Relaxed crystal structures

Hf3BN2 (Immm), relaxed in PBEsol:
{"group": "Immm", "cell": {"a": 3.254, "b": 4.576, "c": 9.757}, "sites": [["Hf", "2a", 0, 0, 0], ["Hf", "4i", 0, 0, 0.3301], ["B", "2d", 0.5, 0, 0.5], ["N", "4j", 0.5, 0, 0.1649]]}
